Relaxed point defects in NaInMg2Te4 (I-42m)

Each is one defect in a periodic cell, named by the atoms that it adds and removes. Nearby atoms may have rearranged, and its site needn't be the most stable one. Unless it was free, the lattice is the bulk crystal's, which may come from another functional.

One Te vacancy (In6Mg12Na6Te23, charge +2), relaxed in r2SCAN+rVV10:
47
Lattice="-10.0854 3.3618 -6.2581 -3.3618 10.0854 6.2581 3.3618 10.0854 -6.2581" pbc="T T T"
Na -6.597 13.612 -12.212
Mg -6.734 10.092 -9.542
Mg -7.201 17.302 -8.935
Mg -2.945 12.78 -8.757
Te -8.395 8.316 -8.108
Te -8.202 14.934 -8.069
Te -5.178 11.608 -7.738
In -6.362 7.059 -6.841
In -6.673 13.465 -6.227
Na -3.477 9.87 -5.804
Te -8.396 11.892 -4.696
Te -5.048 15.058 -4.65
Te -8.317 18.549 -4.692
Te 1.578 8.362 -4.642
Te -1.587 11.888 -4.607
Te -5.479 7.977 -4.452
Mg -3.353 6.555 -3.205
Mg -0.079 10.045 -3.167
Mg -6.843 10.158 -3.214
Mg -10.203 13.423 -3.226
Mg -6.599 16.882 -3.235
Mg -3.334 13.474 -3.11
Mg -3.304 20.151 -3.022
Te -8.419 15.168 -1.878
Te -1.892 8.446 -1.771
Te -4.991 11.647 -1.775
Te -1.728 15.243 -1.655
Te -4.938 4.882 -1.615
Te -8.477 8.568 -1.591
Te -5.035 18.483 -1.554
Te -1.677 1.752 -1.517
Te -11.696 11.806 -1.509
Na 0.017 6.785 -0.177
Na -6.675 6.727 -0.056
In -3.459 10.036 -0.08
Na 0.019 13.323 -0.095
Na -6.696 13.465 -0.104
In -3.346 16.831 -0.049
In -3.291 3.384 0.083
In -10.065 10.166 0.071
Te -1.821 11.635 1.518
Te -1.779 5.172 1.611
Te -4.93 15.176 1.562
Te -5.007 8.5 1.654
Te -8.352 11.688 1.659
Mg -3.437 13.323 3.003
Mg -3.386 6.867 3.197

One Te vacancy (In6Mg12Na6Te23, charge -2), relaxed in r2SCAN+rVV10:
47
Lattice="-10.0854 3.3618 -6.2581 -3.3618 10.0854 6.2581 3.3618 10.0854 -6.2581" pbc="T T T"
Mg -6.761 10.151 -9.448
Mg -3.877 14.05 -9.259
Mg -6.112 16.262 -9.254
Te -8.32 8.388 -8.059
Te -5.109 11.823 -7.897
Te -8.317 14.973 -7.867
Na -10.028 16.844 -6.26
In -7.363 6.161 -6.241
Na -3.524 9.886 -6.172
In -6.782 13.303 -6.237
Na -9.683 3.805 -5.959
Te 1.675 8.475 -4.763
Te -5.423 8.026 -4.714
Te -1.597 11.788 -4.662
Te -5.107 14.969 -4.673
Te -8.372 11.71 -4.598
Te -8.278 18.65 -4.622
Mg -3.483 6.742 -3.221
Mg -6.695 9.929 -3.167
Mg -3.342 13.404 -3.168
Mg -6.71 16.775 -3.206
Mg 0.006 10.054 -3.133
Mg -10.02 13.465 -3.149
Te -8.479 15.259 -1.76
Te -1.796 8.434 -1.691
Te -4.969 11.633 -1.688
Te -1.746 15.227 -1.705
Te -4.951 18.465 -1.748
Te -1.635 1.791 -1.634
Te -4.89 4.933 -1.601
Te -8.506 8.52 -1.572
Te -11.697 11.802 -1.581
Na -6.83 13.434 -0.075
In -3.325 16.906 -0.088
Na -0.072 6.551 -0.029
Na -6.663 6.748 0.004
In -3.347 10.07 -0.018
In -3.244 3.378 0.065
In -10.017 10.233 0.064
Te -4.992 15.296 1.505
Te -1.766 11.693 1.61
Te -4.913 8.519 1.72
Te -8.663 11.949 1.824
Te -1.556 4.715 1.877
Mg -3.365 13.575 3.037
Mg -3.206 6.689 3.138
Mg -6.746 10.263 3.107

One Te vacancy (In6Mg12Na6Te23, charge +1, atomic moments summing to 0.5 μB), relaxed in r2SCAN+rVV10:
47
Lattice="-10.0854 3.3618 -6.2581 -3.3618 10.0854 6.2581 3.3618 10.0854 -6.2581" pbc="T T T"
Mg -6.889 10.054 -9.5
Mg -7.164 17.308 -8.946
Mg -2.967 12.718 -8.691
Te -8.172 14.939 -8.062
Te -8.437 8.28 -8.039
Te -5.209 11.532 -7.7
In -5.826 7.595 -7.221
Na -10.017 16.686 -6.285
In -6.647 13.437 -6.214
In 0.067 13.432 -6.198
In -6.768 20.233 -6.161
Na -9.878 3.62 -6.009
Na -3.571 9.72 -5.687
Te 1.605 8.424 -4.719
Te -8.372 11.876 -4.685
Te -4.972 15.072 -4.723
Te -1.615 11.842 -4.642
Te -8.322 18.553 -4.596
Te -5.699 7.808 -4.368
Mg -3.432 6.646 -3.223
Mg -6.758 10.132 -3.24
Mg -0.057 10.05 -3.176
Mg -10.163 13.433 -3.203
Mg -6.623 16.736 -3.21
Mg -3.31 13.481 -3.124
Mg -3.339 20.119 -3.035
Te -1.865 8.452 -1.755
Te -4.982 11.691 -1.756
Te -8.43 15.117 -1.845
Te -1.691 1.736 -1.569
Te -4.928 4.843 -1.635
Te -8.496 8.632 -1.585
Te -1.722 15.227 -1.611
Te -5.066 18.443 -1.568
Te -11.718 11.791 -1.534
Na -6.658 6.768 -0.167
Na 0.022 6.751 -0.137
In -3.436 10.066 -0.087
Na -6.744 13.464 -0.061
In -3.369 16.837 -0.034
Te -1.822 11.638 1.548
Te -1.824 5.141 1.624
Te -5.017 8.502 1.622
Te -4.979 15.221 1.577
Te -8.401 11.67 1.683
Mg -3.425 13.391 3.01
Mg -3.424 6.863 3.198

One Te vacancy (In6Mg12Na6Te23, charge -1, atomic moments summing to 0.4 μB), relaxed in r2SCAN+rVV10:
47
Lattice="-10.0854 3.3618 -6.2581 -3.3618 10.0854 6.2581 3.3618 10.0854 -6.2581" pbc="T T T"
Mg -6.788 10.065 -9.39
Te -8.228 15.005 -8.005
Te -8.318 8.308 -7.925
Te -5.13 11.849 -7.943
Na -10.003 16.809 -6.359
In -6.755 13.375 -6.261
Na -3.486 9.957 -6.229
Na -3.354 16.801 -6.159
Na -9.768 3.691 -5.997
In -7.347 6.256 -5.962
Te -5.35 8.117 -4.709
Te 1.676 8.395 -4.721
Te -1.602 11.823 -4.683
Te -8.357 11.779 -4.626
Te -5.197 15.005 -4.583
Te -8.318 18.586 -4.602
Mg -9.703 6.494 -3.165
Mg -3.439 6.78 -3.22
Mg -6.681 10.001 -3.188
Mg 0.018 10.07 -3.195
Mg -3.356 13.42 -3.175
Mg -6.906 3.623 -3.085
Mg -10.033 13.466 -3.126
Mg -6.825 16.756 -3.058
Te -1.772 8.489 -1.713
Te -4.952 11.653 -1.691
Te -1.756 15.221 -1.711
Te -4.956 18.423 -1.718
Te -1.657 1.77 -1.632
Te -4.925 4.988 -1.62
Te -8.457 8.497 -1.609
Te -11.689 11.756 -1.581
Te -8.619 15.248 -1.578
Na -0.056 6.646 -0.061
Na -6.764 13.46 -0.092
In -3.333 16.858 -0.057
In -3.287 3.372 0.005
In -10.068 10.13 0.041
In -3.32 10.106 -0.025
Te -1.723 11.712 1.607
Te -4.971 15.266 1.571
Te -4.895 8.529 1.683
Te -8.576 11.826 1.729
Te -1.622 4.814 1.77
Mg -3.262 6.719 3.138
Mg -6.717 10.175 3.127
Mg -3.332 13.538 3.078

One Mg vacancy (In6Mg11Na6Te24, charge -2), relaxed in r2SCAN+rVV10:
47
Lattice="-10.0854 3.3618 -6.2581 -3.3618 10.0854 6.2581 3.3618 10.0854 -6.2581" pbc="T T T"
Na -6.679 13.633 -12.266
Mg -6.71 10.049 -9.402
Te -8.127 15.043 -8.139
Te -8.273 8.293 -7.867
Te -5.121 11.814 -7.921
Na -9.921 16.728 -6.473
In -6.826 13.444 -6.356
Na -3.323 10.075 -6.303
In -6.71 6.634 -6.167
Na -10.125 9.89 -6.06
Te -5.144 15.011 -4.679
Te -8.309 18.589 -4.683
Te -5.074 8.348 -4.603
Te 1.574 8.295 -4.595
Te -8.322 11.849 -4.598
Te -1.601 11.811 -4.598
Te -8.316 5.339 -4.385
Mg -6.781 3.405 -3.183
Mg -3.373 13.443 -3.178
Mg -6.726 16.803 -3.212
Mg -3.37 6.736 -3.082
Mg -6.773 10.033 -3.081
Mg -10.118 13.429 -3.127
Mg 0.035 10.103 -3.033
Te -8.708 8.507 -1.872
Te -4.941 11.657 -1.667
Te -8.477 15.22 -1.688
Te -1.781 15.204 -1.665
Te -4.933 18.371 -1.696
Te -1.771 1.798 -1.591
Te -4.965 4.943 -1.634
Te -1.708 8.431 -1.563
Te -11.787 11.789 -1.582
Na -6.905 6.813 -0.211
In -10.034 10.11 -0.107
In -3.345 10.073 0.008
Na -6.725 13.437 -0.015
In -3.356 16.783 0.003
In -3.342 3.473 0.117
Te -5.016 8.481 1.597
Te -1.729 11.727 1.599
Te -8.506 11.691 1.662
Te -4.961 15.205 1.68
Te -1.771 4.817 1.902
Mg -3.349 6.734 3.08
Mg -6.699 10.129 3.139
Mg -3.335 13.439 3.172

One Mg vacancy (In6Mg11Na6Te24, charge -1, atomic moments summing to 0.6 μB), relaxed in r2SCAN+rVV10:
47
Lattice="-10.0854 3.3618 -6.2581 -3.3618 10.0854 6.2581 3.3618 10.0854 -6.2581" pbc="T T T"
Na -6.648 13.626 -12.21
Mg -6.725 10.026 -9.411
Te -8.085 15.033 -8.249
Te -8.275 8.271 -7.864
Te -5.143 11.815 -7.933
Na -9.906 16.695 -6.518
In -6.796 13.487 -6.361
Na -3.361 10.07 -6.286
In -6.701 6.647 -6.164
Na -10.06 9.961 -6.124
In 0.062 13.461 -6.114
Te -5.132 15.052 -4.697
Te -8.325 18.561 -4.693
Te -5.097 8.342 -4.563
Te 1.577 8.274 -4.609
Te -1.6 11.802 -4.576
Te -8.326 11.906 -4.622
Te -8.241 5.331 -4.317
Mg -3.39 13.446 -3.181
Mg -6.736 16.803 -3.191
Mg -6.717 3.357 -3.13
Mg -3.368 6.721 -3.072
Mg -6.792 10.071 -3.11
Mg 0.031 10.056 -3.051
Mg -10.126 13.463 -3.13
Mg -0.043 16.857 -3.094
Te -8.833 8.546 -1.959
Te -4.958 11.655 -1.67
Te -8.483 15.218 -1.67
Te -4.952 18.372 -1.678
Te -1.728 1.76 -1.574
Te -4.922 4.925 -1.567
Te -1.723 8.434 -1.563
Te -11.786 11.812 -1.579
Te -1.795 15.185 -1.649
Na -6.932 6.827 -0.286
In -10.076 10.132 -0.068
In -3.351 10.081 0.009
Na -6.724 13.439 -0.015
In -3.381 16.774 0.01
Te -5.028 8.459 1.568
Te -1.728 11.738 1.577
Te -8.476 11.662 1.664
Te -4.973 15.194 1.691
Te -1.739 4.928 1.869
Mg -6.686 10.093 3.161
Mg -3.335 13.435 3.16

One In vacancy (In5Mg12Na6Te24, charge -3), relaxed in r2SCAN+rVV10:
47
Lattice="-10.0854 3.3618 -6.2581 -3.3618 10.0854 6.2581 3.3618 10.0854 -6.2581" pbc="T T T"
Na -6.752 13.463 -12.38
Mg -3.45 13.294 -9.37
Mg -6.544 10.152 -9.332
Mg -6.895 16.735 -9.337
Te -8.301 8.354 -7.933
Te -5.255 12 -7.878
Te -8.192 14.903 -7.874
Na -3.514 10.204 -6.373
In -6.728 6.735 -6.259
In -0.051 13.489 -6.259
Na -9.965 16.63 -6.329
In -6.711 20.088 -6.255
Na -9.928 10.243 -6.186
Na -3.467 16.662 -6.161
Te -5.256 14.899 -4.662
Te -8.297 5.178 -4.569
Te -5.15 8.354 -4.594
Te -1.656 11.892 -4.637
Te -8.182 12.001 -4.632
Te -8.29 18.503 -4.597
Te 1.564 8.296 -4.511
Mg -6.887 10.153 -3.183
Mg -10.007 13.285 -3.152
Mg -3.44 13.597 -3.19
Mg -6.562 16.717 -3.194
Mg -3.373 6.754 -3.144
Mg 0.049 10.268 -3.083
Mg 0.003 16.791 -3.101
Mg -3.358 20.161 -3.132
Te -4.979 4.945 -1.726
Te -8.506 8.417 -1.666
Te -1.74 8.503 -1.681
Te -4.913 11.632 -1.702
Te -8.534 15.265 -1.703
Te -1.767 1.781 -1.632
Te -11.721 11.669 -1.565
Te -1.722 15.186 -1.576
Te -4.955 18.44 -1.595
Na -6.717 13.463 -0.159
In -3.349 10.08 -0.013
In -3.32 16.841 0.025
Te -1.754 5.028 1.574
Te -4.966 8.455 1.639
Te -8.436 11.672 1.582
Te -4.974 15.201 1.624
Te -1.768 11.63 1.706
Mg -3.339 13.462 3.133

One In vacancy (In5Mg12Na6Te24, charge -2, atomic moments summing to 0.5 μB), relaxed in r2SCAN+rVV10:
47
Lattice="-10.0854 3.3618 -6.2581 -3.3618 10.0854 6.2581 3.3618 10.0854 -6.2581" pbc="T T T"
Na -6.719 13.466 -12.427
Mg -6.621 10.16 -9.398
Mg -3.445 13.367 -9.406
Mg -6.843 16.742 -9.386
Te -5.356 12.091 -7.956
Te -8.321 8.403 -7.924
Te -8.12 14.821 -7.949
Na -3.537 10.29 -6.426
In -6.719 6.821 -6.253
Na -9.919 16.566 -6.339
In -6.721 20.098 -6.259
Na -3.564 16.586 -6.17
Na -9.859 10.306 -6.114
Te -8.28 5.211 -4.617
Te 1.551 8.295 -4.608
Te -5.107 8.413 -4.601
Te -1.636 11.893 -4.647
Te -5.352 14.797 -4.585
Te -8.316 18.508 -4.611
Te -8.07 12.096 -4.541
Mg -6.627 16.731 -3.157
Mg -3.364 6.765 -3.139
Mg -6.803 10.152 -3.116
Mg 0.037 10.194 -3.135
Mg -9.999 13.358 -3.1
Mg -3.436 13.516 -3.145
Mg -0.013 16.77 -3.108
Mg -3.353 20.143 -3.13
Te -4.987 4.964 -1.71
Te -8.506 8.428 -1.672
Te -1.764 1.778 -1.645
Te -1.709 8.48 -1.646
Te -4.893 11.616 -1.616
Te -11.701 11.656 -1.611
Te -1.728 15.139 -1.588
Te -8.535 15.296 -1.642
Te -4.979 18.427 -1.609
Na -6.743 13.442 -0.117
In -3.386 3.413 -0.016
In -3.333 10.025 0.035
In -3.356 16.792 -0.008
Te -1.734 5.028 1.58
Te -5.003 8.401 1.625
Te -8.47 11.655 1.619
Te -4.987 15.189 1.632
Te -1.754 11.626 1.713
Mg -3.334 13.469 3.136

One interstitial Te atom (In6Mg12Na6Te25, charge -2), loosely relaxed in r2SCAN+rVV10:
49
Lattice="-10.0854 3.3618 -6.2581 -3.3618 10.0854 6.2581 3.3618 10.0854 -6.2581" pbc="T T T"
Mg -6.733 9.935 -9.432
Te -5.126 11.97 -8.171
Te -8.327 15.057 -8.059
Te -8.364 8.211 -7.978
Na -3.257 10.196 -6.595
In -6.75 13.418 -6.414
In -6.647 6.784 -6.312
Na -3.77 17.184 -6.062
Na -8.962 22.839 -5.386
Te -4.988 8.473 -4.791
Te -1.554 11.867 -4.751
Te -8.427 18.421 -4.782
Te 1.651 8.207 -4.663
Te -8.381 11.9 -4.709
Te -5.197 14.977 -4.677
Te -7.919 5.284 -4.375
Mg -10.091 6.673 -3.377
Mg -6.714 10.11 -3.284
Mg 0.039 10.076 -3.319
Mg -3.371 13.392 -3.252
Mg -10.199 13.492 -3.196
Mg -6.729 16.821 -3.224
Mg -3.496 6.759 -3.064
Te -3.435 2.549 -2.871
Mg -6.211 3.551 -2.947
Mg -2.547 20.158 -2.363
Te -11.957 11.654 -1.983
Te -8.589 8.522 -1.925
Te -1.839 15.197 -1.769
Te -4.8 18.419 -1.836
Te -1.777 8.6 -1.749
Te -5.024 11.726 -1.705
Te -8.463 15.201 -1.711
Te -5.073 5.454 -1.18
Te -0.834 1.343 -0.626
In -10.401 9.987 -0.415
In -3.147 3.271 -0.175
Na -0.003 6.76 -0.169
Na -0.147 13.336 -0.152
In -3.379 10.142 -0.053
In -3.435 16.769 -0.017
Na -6.876 13.335 0.142
Te -9.101 11.619 1.279
Te -1.746 5.006 1.526
Te -5.074 8.684 1.615
Te -1.928 11.786 1.672
Te -4.984 15.245 1.7
Mg -3.576 6.663 2.806
Mg -3.738 13.17 3.447

One interstitial Te atom (In6Mg12Na6Te25, charge -1, atomic moments summing to 0.6 μB), relaxed in r2SCAN+rVV10:
49
Lattice="-10.0854 3.3618 -6.2581 -3.3618 10.0854 6.2581 3.3618 10.0854 -6.2581" pbc="T T T"
Mg -6.681 10.087 -9.421
Te -5.131 12.015 -8.084
Te -8.326 15.075 -7.97
Te -8.26 8.348 -7.949
Na -3.18 10.226 -6.67
In -6.607 6.831 -6.296
In -6.746 13.451 -6.321
Na -10.005 16.795 -6.18
Na -3.731 17.048 -6.084
Na -9.272 23.073 -5.676
Te -4.906 8.476 -4.8
Te 1.631 8.258 -4.66
Te -1.581 11.806 -4.707
Te -8.308 11.847 -4.646
Te -5.135 14.935 -4.581
Te -8.209 18.6 -4.617
Te -8.175 5.418 -4.494
Mg -0.26 16.655 -3.391
Mg -10.227 6.801 -3.288
Mg -6.624 10.073 -3.258
Mg 0.038 10.092 -3.228
Mg -3.314 13.328 -3.16
Mg -6.623 16.809 -3.15
Mg -3.398 6.786 -3.106
Mg -10.088 13.407 -3.1
Te -4.158 2.137 -3.022
Mg -6.558 3.7 -2.951
Mg -2.711 20.021 -2.539
Te -11.927 11.561 -2.009
Te -8.531 8.514 -1.87
Te -1.683 8.504 -1.686
Te -8.438 15.273 -1.721
Te -4.955 11.642 -1.643
Te -1.761 15.077 -1.623
Te -4.749 18.252 -1.649
Te -5.047 5.443 -1.34
Te -1.069 1.516 -1.02
In -10.299 9.997 -0.366
In -3.401 3.223 -0.334
Na -0.018 6.665 0.016
In -3.296 10.06 -0.03
Na -6.69 13.411 0.06
In -3.356 16.606 0.118
Te -9.376 12.302 0.77
Te -1.931 4.903 1.477
Te -5.045 8.572 1.567
Te -1.732 11.663 1.638
Te -4.953 15.098 1.837
Mg -3.322 13.267 3.308

One interstitial Mg atom (In6Mg13Na6Te24, charge +1, atomic moments summing to 0.6 μB), loosely relaxed in r2SCAN+rVV10:
49
Lattice="-10.0854 3.3618 -6.2581 -3.3618 10.0854 6.2581 3.3618 10.0854 -6.2581" pbc="T T T"
Mg -6.725 10.123 -9.404
Mg -3.487 13.39 -9.398
Mg -6.705 16.758 -9.364
Te -8.281 8.32 -7.915
Te -5.112 11.801 -7.865
Te -8.3 15.051 -7.869
In -6.707 6.701 -6.272
Na -3.364 9.992 -6.283
In -6.689 13.452 -6.261
Na -10.081 16.842 -6.26
Na -3.41 16.843 -6.25
Na -10.003 10.083 -6.233
Na -10.031 23.449 -6.243
In 0.004 13.347 -6.02
Te -8.318 5.118 -4.626
Te -5.116 8.251 -4.594
Te 1.635 8.358 -4.578
Te -1.623 11.71 -4.556
Te -8.27 11.87 -4.603
Te -5.102 15.025 -4.607
Te -8.308 18.65 -4.646
Mg -3.398 3.292 -3.213
Mg -6.686 10.076 -3.182
Mg -10.063 13.474 -3.209
Mg -6.706 16.848 -3.218
Mg -3.386 20.036 -3.225
Mg -3.349 6.755 -3.067
Mg 0.066 10.039 -3.067
Mg -3.317 13.436 -3.147
Te -1.669 15.173 -1.777
Te -8.522 15.287 -1.765
Te -4.995 18.439 -1.757
Te -8.462 8.498 -1.702
Te -4.884 11.61 -1.714
Te -11.653 11.706 -1.739
Te -1.795 1.689 -1.619
Te -4.976 4.857 -1.559
Te -1.714 8.441 -1.61
Na -6.683 13.487 -0.345
In -10.15 10.034 -0.143
In -3.316 16.802 -0.083
In -3.321 10.065 -0.023
Te -1.676 4.927 1.63
Te -4.91 8.46 1.606
Te -8.453 11.74 1.559
Te -1.775 11.693 1.62
Te -5.088 15.06 1.738
Mg -3.321 6.686 3.072
Mg -3.284 13.43 3.163

One interstitial In atom (In7Mg12Na6Te24, charge +3), relaxed in r2SCAN+rVV10:
49
Lattice="-10.0854 3.3618 -6.2581 -3.3618 10.0854 6.2581 3.3618 10.0854 -6.2581" pbc="T T T"
Na -6.869 13.257 -12.156
Mg -6.658 10.026 -9.331
Mg -3.351 13.526 -9.265
Mg -6.743 16.846 -9.341
Te -8.175 8.14 -7.945
Te -5.075 11.81 -7.91
Te -8.338 15.074 -7.886
In -6.712 13.431 -6.385
Na -3.336 10.127 -6.172
In 0.036 13.481 -6.077
Na -9.96 16.848 -6.114
In -6.801 6.749 -6.01
Te -8.39 11.757 -4.728
Te -5.054 15.057 -4.676
Te -8.361 5.082 -4.501
Te -5.091 8.345 -4.54
Te -1.625 11.883 -4.503
Te -8.163 18.617 -4.496
Te 1.392 8.121 -4.294
Mg -6.806 10.01 -3.115
Mg -10.145 13.316 -3.069
Na -6.724 13.386 -3.052
Mg -6.591 16.827 -3.079
Mg -3.46 6.709 -2.998
Mg -0.073 10.14 -3.018
Mg -3.282 13.526 -3.043
Mg 0.072 16.785 -2.975
Mg -3.278 20.18 -2.894
Te -8.456 8.457 -1.573
Te -1.898 8.563 -1.611
Te -4.929 4.922 -1.523
Te -1.708 15.182 -1.502
Te -4.954 18.401 -1.519
Te -1.727 1.708 -1.372
Te -11.708 11.726 -1.445
Te -5.012 11.717 -1.382
Te -8.388 15.114 -1.395
Na -0.019 6.616 -0.272
Na -6.591 6.808 0.046
In -10.024 10.085 0.004
In -3.348 16.773 0.04
In -3.289 9.968 0.303
In -6.697 13.42 0.267
Te -1.693 5.06 1.701
Te -8.39 11.728 1.748
Te -1.683 11.691 1.741
Te -5.005 15.1 1.76
Te -4.959 8.466 1.881
Mg -3.363 13.251 3.31

Te in place of one Na atom (In6Mg12Na5Te25, charge +1), relaxed in r2SCAN+rVV10:
48
Lattice="-10.0854 3.3618 -6.2581 -3.3618 10.0854 6.2581 3.3618 10.0854 -6.2581" pbc="T T T"
Mg -6.591 10.091 -9.331
Te -8.271 8.39 -7.9
Te -5.111 11.925 -7.901
Te -8.274 15.077 -7.906
Na -3.385 10.091 -6.289
Na -10.082 16.789 -6.256
In -6.716 6.766 -6.202
Na -10.088 10.077 -6.22
In -6.743 13.456 -6.225
In -0.06 13.548 -6.162
In -6.621 20.107 -6.145
Te -8.375 5.107 -4.758
Te 1.469 8.185 -4.58
Te -5.111 8.357 -4.576
Te -8.34 11.875 -4.571
Te -1.624 11.85 -4.631
Te -5.125 15.065 -4.618
Te -8.32 18.549 -4.607
Mg -6.78 3.45 -3.193
Mg -10.022 6.686 -3.183
Mg -3.381 13.458 -3.152
Mg -3.322 20.085 -3.157
Mg -3.346 6.762 -3.129
Mg -6.703 10.125 -3.121
Mg 0.002 10.216 -3.093
Mg -10.032 13.548 -3.1
Mg -6.717 16.796 -3.12
Mg -0.083 16.824 -3.145
Te -1.87 1.87 -1.701
Te -4.931 4.957 -1.699
Te -8.497 8.523 -1.697
Te -1.689 8.5 -1.686
Te -11.57 11.553 -1.703
Te -4.934 11.703 -1.646
Te -1.765 15.183 -1.649
Te -8.467 15.263 -1.594
Te -4.956 18.4 -1.645
Te -0.584 19.572 -0.549
Na -6.744 6.71 -0.083
In -3.316 10.09 -0.055
In -3.496 16.653 -0.062
Na -6.758 13.404 0.005
Te -4.942 8.479 1.548
Te -1.77 4.973 1.71
Te -8.485 11.676 1.735
Te -1.76 11.663 1.663
Te -4.994 15.138 1.71
Mg -3.245 13.481 3.143

Te in place of one Na atom (In6Mg12Na5Te25, charge +3), relaxed in r2SCAN+rVV10:
48
Lattice="-10.0854 3.3618 -6.2581 -3.3618 10.0854 6.2581 3.3618 10.0854 -6.2581" pbc="T T T"
Mg -6.604 10.095 -9.355
Mg -6.871 16.831 -9.361
Mg -3.351 13.276 -9.332
Te -8.34 8.388 -7.973
Te -8.324 15.017 -7.908
Te -5.118 11.818 -7.809
In -6.669 6.787 -6.481
In -6.727 13.471 -6.216
Na -3.557 9.907 -6.06
In -0.138 13.525 -6.106
In -6.615 20.039 -6.072
Te -8.317 5.126 -4.67
Te 1.594 8.314 -4.664
Te -5.076 15.092 -4.675
Te -1.686 11.802 -4.639
Te -8.367 11.864 -4.631
Te -8.344 18.515 -4.582
Te -5.385 8.123 -4.432
Mg -3.324 6.728 -3.162
Mg -3.416 13.442 -3.168
Mg -10.043 13.516 -3.175
Mg -6.669 16.785 -3.156
Mg -0.086 16.814 -3.18
Mg -3.374 20.079 -3.165
Mg -6.796 10.169 -3.109
Mg -0.059 10.186 -3.101
Te -4.878 4.852 -1.784
Te -8.588 8.527 -1.726
Te -1.763 8.494 -1.708
Te -4.974 11.683 -1.666
Te -8.422 15.176 -1.654
Te -1.731 15.157 -1.701
Te -1.81 1.853 -1.621
Te -11.608 11.623 -1.58
Te -5.031 18.475 -1.617
Na -6.691 6.71 -0.192
In -3.398 16.755 -0.225
In -3.377 10.069 -0.057
Na -0.019 6.753 -0.037
Na -0.018 13.4 0.01
Na -6.61 13.505 0.055
Te -1.777 5.015 1.629
Te -4.987 8.466 1.582
Te -1.787 11.627 1.637
Te -8.41 11.695 1.64
Te -4.828 15.314 1.669
Mg -3.261 13.465 3.042
Te -3.367 10.083 6.214

Te in place of one Na atom (In6Mg12Na5Te25, charge -1), loosely relaxed in r2SCAN+rVV10:
48
Lattice="-10.0854 3.3618 -6.2581 -3.3618 10.0854 6.2581 3.3618 10.0854 -6.2581" pbc="T T T"
Mg -3.572 13.509 -9.463
Mg -6.812 10.186 -9.337
Te -8.377 8.353 -7.89
Te -8.334 15.078 -7.916
Te -5.162 11.885 -7.835
Na -9.987 17.025 -6.401
In 0.034 13.4 -6.261
Na -3.209 16.505 -6.26
In -6.864 6.701 -6.183
Na -3.409 10.075 -6.209
In -6.786 13.487 -6.218
In -6.428 19.81 -5.898
Te -8.576 5.096 -4.709
Te 1.684 8.477 -4.655
Te -5.245 8.338 -4.578
Te -1.625 11.868 -4.588
Te -8.441 12.016 -4.547
Te -5.192 15.097 -4.549
Te -8.353 18.518 -4.378
Mg -10.159 6.792 -3.172
Mg -3.414 6.773 -3.132
Mg -6.86 10.14 -3.118
Mg 0.003 10.085 -3.129
Mg -3.346 13.537 -3.13
Mg -10.468 13.582 -3.034
Mg -3.314 20.192 -3.024
Mg -6.781 16.731 -2.922
Te -10.865 10.793 -1.947
Te -4.9 4.802 -1.808
Te -5.011 11.759 -1.743
Te -1.786 15.381 -1.688
Te -8.312 8.248 -1.581
Te -1.799 8.513 -1.643
Te -4.961 18.408 -1.581
Te -1.634 1.686 -1.527
Te -8.639 15.144 -1.542
In -3.415 10.188 -0.075
Na -0.056 6.73 0.095
Na -6.754 13.422 0.067
In -3.313 16.89 0.113
Te -5.143 8.592 1.432
Te -1.783 11.893 1.424
Te -1.977 5.033 1.699
Te -4.976 15.265 1.676
Te -8.5 11.684 1.813
Mg -3.395 13.444 3.131
Mg -3.52 7.13 3.198
Te -2.709 9.423 4.755

Te in place of one Na atom (In6Mg12Na5Te25, charge +2, atomic moments summing to 0.6 μB), relaxed in r2SCAN+rVV10:
48
Lattice="-10.0854 3.3618 -6.2581 -3.3618 10.0854 6.2581 3.3618 10.0854 -6.2581" pbc="T T T"
Mg -3.405 13.409 -9.431
Mg -6.784 16.782 -9.431
Mg -6.579 10.079 -9.333
Te -8.31 8.398 -7.934
Te -5.114 11.888 -7.866
Te -8.308 15.051 -7.9
In -6.721 6.757 -6.339
Na -3.455 10.01 -6.223
Na -10.087 10.116 -6.244
In -6.732 13.469 -6.22
In -0.144 13.564 -6.164
In -6.595 20.029 -6.126
Te -8.383 5.091 -4.739
Te 1.534 8.252 -4.594
Te -1.671 11.84 -4.642
Te -8.333 11.869 -4.588
Te -5.102 15.078 -4.633
Te -8.324 18.519 -4.595
Te -5.228 8.268 -4.547
Mg -0.045 16.797 -3.155
Mg -3.345 20.118 -3.156
Mg -3.346 6.76 -3.147
Mg -6.736 10.131 -3.11
Mg -0.048 10.223 -3.093
Mg -10.02 13.525 -3.127
Mg -3.401 13.453 -3.144
Mg -6.691 16.788 -3.123
Te -4.959 4.941 -1.759
Te -1.864 1.907 -1.656
Te -8.525 8.477 -1.73
Te -1.724 8.5 -1.692
Te -1.742 15.176 -1.665
Te -11.546 11.553 -1.64
Te -4.945 11.68 -1.644
Te -8.44 15.22 -1.611
Te -4.966 18.435 -1.64
Te -0.334 19.824 -0.347
Na -6.706 6.736 -0.078
In -3.439 16.705 -0.124
In -3.33 10.083 -0.032
Na -6.682 13.434 0.025
Na -0.015 13.408 0.017
Te -1.78 4.988 1.64
Te -4.934 8.489 1.62
Te -1.767 11.649 1.68
Te -8.455 11.672 1.674
Te -4.929 15.225 1.684
Mg -3.263 13.49 3.097
